Relaxed surfaces of RuRe2O6 (Pbcn)

Miller indices refer to the conventional cell with roughly a = 14.2 Å, b = 5.6 Å, c = 4.7 Å. A slab's termination, or an adsorbate's site, needn't be the most stable one. Unless it was free, the lattice is the bulk crystal's, which may come from another functional.

A (001) slab (72 O, 24 Re and 12 Ru atoms, net moment 14.6 μB), relaxed in r2SCAN:
108
Lattice="5.5934 0 0 0 14.3151 0 0 0 27.6684" pbc="T T F"
O 1.297 8.401 7.104
O 4.15 8.428 7.142
O 1.353 13.045 7.142
O 4.094 13.072 7.104
O 1.216 3.559 7.272
O 4.012 3.598 7.272
Ru 2.732 7.226 7.814
Ru 5.529 14.247 7.814
Re 5.552 9.312 7.904
Re 2.755 12.16 7.904
Re 2.674 2.53 8.065
Re 5.47 4.628 8.065
O 1.342 1.203 8.489
O 4.07 1.2 8.548
O 1.273 5.958 8.548
O 4.139 5.955 8.489
O 4.162 10.722 8.468
O 1.365 10.751 8.468
O 5.399 8.243 9.471
O 2.531 8.475 9.533
O 5.327 12.997 9.533
O 2.602 13.23 9.471
O 5.236 3.5 9.579
O 2.439 3.657 9.579
Re 1.174 9.575 10.069
Re 3.97 11.898 10.069
Re 3.831 2.257 10.218
Re 1.034 4.9 10.218
Ru 3.863 7.163 10.161
Ru 1.067 14.309 10.161
O 5.164 10.522 10.912
O 2.368 10.951 10.912
O 5.12 1.051 10.983
O 2.312 1.347 11.042
O 5.109 5.81 11.042
O 2.323 6.107 10.983
O 0.961 8.553 11.831
O 3.758 12.92 11.831
O 3.709 3.398 11.947
O 0.912 3.759 11.947
O 3.763 8.231 11.878
O 0.966 13.241 11.878
Ru 2.219 7.183 12.681
Re 5.041 9.447 12.686
Re 2.244 12.025 12.686
Ru 5.016 14.29 12.681
Re 2.161 2.391 12.794
Re 4.958 4.767 12.794
O 3.508 1.108 13.421
O 0.77 1.281 13.4
O 3.567 5.876 13.4
O 0.711 6.049 13.421
O 3.62 10.657 13.35
O 0.823 10.816 13.35
O 4.882 8.266 14.247
O 2.085 13.207 14.247
O 4.77 3.499 14.318
O 1.974 3.658 14.318
O 2.027 8.439 14.269
O 4.823 13.034 14.269
Re 0.636 9.548 14.874
Re 3.432 11.924 14.874
Ru 0.578 0.025 14.987
Re 3.349 2.29 14.983
Re 0.553 4.868 14.983
Ru 3.374 7.132 14.987
O 4.681 10.556 15.721
O 1.885 10.917 15.721
O 4.627 1.074 15.791
O 1.836 1.396 15.837
O 4.632 5.762 15.837
O 1.83 6.084 15.791
O 0.484 8.505 16.626
O 3.281 12.968 16.626
O 3.27 8.208 16.685
O 0.473 13.264 16.685
O 3.226 3.364 16.756
O 0.429 3.793 16.756
Ru 4.527 0.006 17.508
Ru 1.73 7.152 17.508
Re 4.559 9.415 17.451
Re 1.763 12.058 17.451
Re 1.623 2.417 17.599
Re 4.42 4.74 17.599
O 0.266 1.318 18.135
O 3.063 5.84 18.135
O 3.155 10.658 18.09
O 0.358 10.815 18.09
O 2.991 1.085 18.197
O 0.195 6.072 18.197
O 4.32 8.357 19.12
O 1.524 13.115 19.12
O 1.431 3.593 19.2
O 4.228 3.565 19.2
O 1.455 8.36 19.179
O 4.251 13.112 19.179
Re 0.123 9.687 19.603
Re 2.92 11.785 19.603
Re 2.838 2.155 19.765
Re 0.042 5.003 19.765
Ru 0.064 0.069 19.855
Ru 2.861 7.089 19.855
O 1.581 10.717 20.397
O 4.378 10.756 20.397
O 4.241 1.27 20.526
O 1.444 5.887 20.526
O 1.499 1.243 20.565
O 4.296 5.914 20.565

A (310) slab (72 O, 24 Re and 12 Ru atoms, net moment 2.8 μB), relaxed in r2SCAN:
108
Lattice="4.6431 0 0 0 22.0567 0 0 0 26.145" pbc="T T F"
O 4.406 4.83 7.247
O 2.558 15.858 7.247
O 0.491 2.103 8.06
O 1.831 13.131 8.06
O 2.04 5.732 8.262
O 0.282 16.76 8.262
Re 3.743 5.096 8.761
Re 3.222 16.125 8.761
O 2.667 10.684 8.874
O 4.297 21.713 8.874
O 2.894 3.319 8.985
O 4.212 7.027 9.013
O 4.07 14.347 8.985
O 2.753 18.055 9.013
Re 3.672 1.488 9.142
Ru 3.435 8.87 9.141
Re 3.293 12.516 9.142
Ru 3.53 19.899 9.141
O 2.013 0.566 9.772
Re 1.272 2.393 9.844
O 1.767 7.911 9.81
Ru 1.086 9.773 9.774
O 0.308 11.595 9.772
Re 1.049 13.421 9.844
O 0.555 18.939 9.81
Ru 1.235 20.802 9.774
O 0.487 4.225 9.883
Re 1.108 6.169 9.858
O 1.834 15.254 9.883
Re 1.213 17.198 9.858
O 2.749 5.499 10.778
O 4.216 16.527 10.778
O 4.357 1.676 10.903
O 4.212 9.133 10.883
O 2.608 12.704 10.903
O 2.753 20.161 10.883
O 1.98 2.702 11.643
O 0.421 6.399 11.639
O 0.341 13.731 11.643
O 1.9 17.428 11.639
O 1.886 10.12 11.706
O 0.435 21.148 11.706
O 4.222 3.929 12.571
Re 3.467 5.693 12.644
O 2.743 14.957 12.571
Re 3.498 16.722 12.644
O 2.759 0.229 12.688
Ru 3.533 2.031 12.674
O 2.746 7.581 12.657
Re 3.476 9.429 12.665
O 4.206 11.258 12.688
Ru 3.432 13.06 12.674
O 4.218 18.609 12.657
Re 3.489 20.457 12.665
Ru 1.11 3.004 13.471
O 1.884 4.806 13.457
Re 1.154 6.635 13.48
O 0.425 8.483 13.488
Re 1.145 10.37 13.501
Ru 1.211 14.032 13.471
O 0.437 15.834 13.457
Re 1.167 17.663 13.48
O 1.897 19.511 13.488
Re 1.176 21.399 13.501
O 0.421 1.106 13.574
O 1.9 12.135 13.574
O 4.208 5.944 14.439
O 2.757 16.972 14.439
O 2.663 2.333 14.502
O 2.743 9.665 14.506
O 4.302 13.361 14.502
O 4.222 20.693 14.506
O 0.286 3.36 15.242
O 2.035 14.388 15.242
O 1.89 6.931 15.262
O 0.431 17.959 15.262
O 0.427 10.565 15.367
O 1.894 21.593 15.367
O 4.156 0.81 16.262
Re 3.371 2.642 16.301
O 4.088 8.153 16.335
Re 3.43 9.894 16.287
O 2.809 11.838 16.262
Re 3.594 13.671 16.301
O 2.876 19.181 16.335
Re 3.535 20.923 16.287
O 2.63 4.469 16.373
Ru 3.408 6.29 16.371
O 4.335 15.497 16.373
Ru 3.557 17.319 16.371
Re 0.971 3.548 17.003
Ru 1.114 7.193 17.004
Re 1.35 14.576 17.003
Ru 1.208 18.222 17.004
O 1.89 9.037 17.132
O 0.431 20.065 17.132
O 1.749 1.717 17.16
O 0.573 12.745 17.16
O 0.346 5.379 17.271
O 1.976 16.408 17.271
Re 1.421 10.967 17.384
Re 0.9 21.996 17.384
O 4.361 10.332 17.883
O 2.604 21.36 17.883
O 4.152 2.933 18.085
O 2.812 13.961 18.085
O 0.237 0.206 18.898
O 2.085 11.234 18.898

A (011) slab (72 O, 24 Re and 12 Ru atoms, net moment 10 μB), relaxed in r2SCAN:
108
Lattice="7.2694 0 0 0 14.3151 0 0 0 26.816" pbc="T T F"
O 1.163 4.866 6.912
Re 2.75 4.723 7.896
O 4.177 3.546 8.035
O 5.701 12.69 8.122
O 6.16 5.999 8.198
O 5.84 1.135 8.4
Re 0.202 4.854 8.648
O 3.305 6.288 8.585
Ru 7.129 14.055 8.769
O 1.757 3.409 8.864
O 3.389 10.82 8.893
O 1.373 12.892 8.882
O 3.296 1.102 9.053
Ru 5.061 7.222 9.344
Re 4.746 2.254 9.381
Re 4.743 11.944 9.413
O 6.403 3.58 9.646
O 6.519 8.36 9.742
O 0.85 1.137 9.955
O 0.86 6.007 10.027
O 0.901 10.62 10.08
Re 2.278 11.964 10.206
Ru 2.459 7.261 10.263
Re 2.383 2.242 10.375
O 4.012 8.479 10.558
O 5.545 10.775 10.648
O 3.899 13.176 10.593
O 3.913 3.575 10.708
O 5.456 5.939 10.799
O 5.423 1.325 10.883
Ru 6.983 0.03 11.138
Re 7.084 9.473 11.055
Re 7.005 4.799 11.194
O 1.342 8.393 11.441
O 1.236 13.134 11.416
O 1.218 3.534 11.477
O 3.092 10.768 11.733
O 3.033 5.874 11.841
O 2.988 1.141 11.852
Re 4.58 9.539 12.057
Ru 4.568 14.297 12.094
Re 4.508 4.779 12.167
O 6.107 13.02 12.344
O 6.141 8.371 12.425
O 6.084 3.561 12.519
O 0.321 5.944 12.612
O 0.36 10.692 12.567
O 0.347 1.135 12.702
Ru 1.928 7.139 12.909
Re 1.906 11.962 12.855
Re 1.847 2.354 12.974
O 3.497 8.333 13.197
O 3.432 13.104 13.194
O 3.413 3.538 13.289
O 5.195 10.778 13.527
O 5.175 1.211 13.622
O 5.111 5.982 13.619
Re 6.761 11.961 13.842
Ru 6.679 7.176 13.907
Re 6.702 2.353 13.961
O 0.991 13.181 14.114
O 0.978 3.623 14.249
O 1.017 8.371 14.204
O 2.524 10.754 14.297
O 2.466 5.944 14.391
O 2.5 1.295 14.472
Re 4.099 9.536 14.649
Ru 4.04 0.018 14.722
Re 4.028 4.776 14.759
O 5.575 8.441 14.975
O 5.62 13.174 14.964
O 5.515 3.547 15.083
O 0.12 10.781 15.339
O 0.102 1.181 15.4
O 7.265 5.922 15.375
Re 1.603 9.516 15.622
Ru 1.625 14.285 15.678
Re 1.523 4.842 15.761
O 3.184 12.99 15.933
O 3.152 8.376 16.017
O 4.695 10.74 16.108
O 4.708 1.139 16.223
O 3.062 3.54 16.168
O 4.595 5.836 16.258
Re 6.224 12.073 16.441
Re 6.33 2.351 16.61
Ru 6.149 7.054 16.553
O 0.437 3.695 16.736
O 0.478 8.308 16.789
O 0.488 13.178 16.861
O 2.088 5.956 17.074
O 2.205 10.735 17.17
Re 3.864 2.371 17.403
Re 3.861 12.061 17.435
Ru 3.546 7.093 17.472
O 5.312 13.213 17.763
O 7.235 1.423 17.934
O 5.218 3.495 17.923
Ru 1.478 0.26 18.047
O 6.85 10.906 17.952
O 5.302 8.027 18.231
Re 1.136 9.461 18.168
O 2.768 13.18 18.416
O 2.447 8.316 18.618
O 2.907 1.625 18.694
O 4.431 10.77 18.781
Re 5.857 9.592 18.92
O 0.175 9.449 19.904

A (101) slab (72 O, 24 Re and 12 Ru atoms, net moment 0.6 μB), relaxed in r2SCAN:
108
Lattice="5.5934 0 0 0 15.0492 0 0 0 27.7926" pbc="T T F"
O 3.175 7.366 6.878
O 4.77 0.093 7.276
O 3.48 3.051 7.356
O 4.916 12.242 7.728
O 2.181 12.99 7.744
Re 3.88 13.67 7.909
O 0.656 9.858 7.979
O 3.535 9.958 8.09
Re 4.149 6.861 8.279
Ru 0.486 1.11 8.411
Ru 2.269 8.493 8.393
O 0.48 7.081 8.637
O 4.668 5.012 8.813
O 1.998 4.735 8.917
Re 3.319 3.408 9.018
Re 5.018 10.62 8.951
O 1.979 2.05 9.405
O 4.754 2.15 9.476
O 0.776 14.456 9.452
O 3.565 14.656 9.507
Re 2.184 13.181 9.801
Re 0.642 5.575 9.997
O 0.836 11.723 10.014
O 3.63 11.767 10.09
O 1.954 9.181 10.206
O 4.774 9.221 10.227
Ru 3.412 7.826 10.494
Ru 4.977 0.407 10.618
O 1.987 6.484 10.925
O 3.582 3.978 11.034
O 4.866 6.563 11.023
O 0.791 3.92 11.057
Re 0.638 10.128 11.238
Re 2.182 2.577 11.397
O 4.839 13.754 11.645
O 3.563 1.242 11.709
O 0.807 1.305 11.701
O 2.045 13.82 11.682
Re 3.431 12.459 11.97
Re 4.953 4.905 12.126
O 2.014 11.065 12.287
O 4.827 11.083 12.31
O 0.782 8.53 12.43
O 3.573 8.59 12.46
Ru 2.164 7.172 12.795
Ru 0.645 14.701 12.77
O 3.556 5.738 13.131
O 0.765 5.812 13.177
O 4.806 3.236 13.262
O 2.02 3.27 13.28
Re 4.964 9.406 13.45
Re 3.422 1.861 13.599
O 2.027 0.518 13.911
O 4.819 0.57 13.916
O 0.775 13.046 13.876
O 3.566 13.098 13.881
Re 2.171 11.756 14.194
Re 0.629 4.21 14.342
O 3.573 10.347 14.512
O 0.787 10.38 14.53
O 4.828 7.805 14.616
O 2.037 7.879 14.662
Ru 3.43 6.445 14.998
Ru 4.949 13.965 15.022
O 2.02 5.026 15.333
O 4.812 5.087 15.363
O 0.766 2.534 15.483
O 3.579 2.551 15.506
Re 0.64 8.712 15.667
Re 2.162 1.157 15.823
O 4.786 12.311 16.091
O 2.03 12.375 16.084
O 3.549 14.846 16.11
O 0.754 14.912 16.148
Re 3.411 11.04 16.395
Re 4.956 3.489 16.555
O 4.803 9.697 16.736
O 0.727 7.054 16.77
O 2.012 9.639 16.759
O 3.606 7.133 16.867
Ru 0.616 13.209 17.175
Ru 2.182 5.79 17.299
O 0.82 4.396 17.565
O 3.639 4.436 17.587
O 1.963 1.85 17.703
O 4.757 1.893 17.778
Re 4.951 8.041 17.795
Re 3.409 0.435 17.991
O 0.839 11.466 18.317
O 2.028 14.01 18.286
O 4.817 14.21 18.34
O 3.614 11.567 18.387
Re 0.576 2.997 18.842
Re 2.275 10.209 18.774
O 3.595 8.881 18.875
O 0.926 8.605 18.98
O 5.113 6.536 19.155
Ru 3.324 5.124 19.4
Ru 5.107 12.507 19.381
Re 1.445 6.755 19.513
O 2.058 3.658 19.702
O 4.937 3.759 19.813
Re 1.713 14.996 19.883
O 3.413 0.627 20.049
O 0.678 1.374 20.065
O 2.113 10.566 20.437
O 0.823 13.523 20.517
O 2.418 6.251 20.915
